Sc3As2Bi (P63/mmc)

This crystal was built from Sc3P2Bi (P63/mmc; itself a constructed crystal) by replacing P by As.

The geometry is from r2SCAN (VASP, 450 eV cutoff) under symmetry constraints. Single-point runs followed with the hybrid HSE06 (VASP). Values from PBEsol (VASP) and the machine-learned potential MACE-MPA-0 follow a separate relaxation.

Computing times, on virtual CPUs of a shared Intel Xeon server
Method | k-points | One run
r2SCAN (VASP) | 11×11×2 | 4.3 min on 4 CPUs
PBEsol (VASP) | 11×11×2 | 4.6 min on 2 CPUs
TASK (VASP) | 11×11×2 | 43 min on 2 CPUs
HSE06 (VASP) | 10×10×2 | 50 min on 16 CPUs
MACE-MPA-0 | n/a | under 1 s on 1 CPU
One run is the wall time to compute the 12-atom cell from scratch, at fixed geometry with those k-points, plus any analysis of its bands, orbitals and charges, which differs between methods. HSE06 (VASP) takes its exact exchange from every second k-point along each axis.

HSE06 tends to make a metal's bands too wide and its moments too large, so a GGA is often nearer to measurement. The density of states is a broadened average over interpolated bands, and can be 20% or more from the value at the Fermi level itself.

Property | r2SCAN | HSE06 | PBEsol | MACE-MPA-0
Formation energy (eV/atom) | −1.352 | n/a | −1.191 | −1.148
Volume per atom (Å³) | 22.63 | n/a | 21.80 | 22.60
Bulk modulus (GPa) | n/a | n/a | n/a | 76
Density of states within 0.4 eV of E_F (states/eV per atom) | 0.29 | 0.23 | 0.36 | n/a

It has no band gap in r2SCAN, and the states at the Fermi level are mainly Sc d. It has none in HSE06 either.

At 0 K, MACE-MPA-0 finds no imaginary vibration in a supercell of 48 atoms.

data_Sc3As2Bi
_symmetry_space_group_name_H-M 'P63/mmc'
_symmetry_Int_Tables_number 194
_cell_length_a 3.957
_cell_length_b 3.957
_cell_length_c 20.021
_cell_angle_alpha 90
_cell_angle_beta 90
_cell_angle_gamma 120
loop_
_atom_site_label
_atom_site_fract_x
_atom_site_fract_y
_atom_site_fract_z
As1 0.6667 0.3333 0.0785
Sc1 0 0 0
Sc2 0.3333 0.6667 0.1523
Bi1 0 0 0.25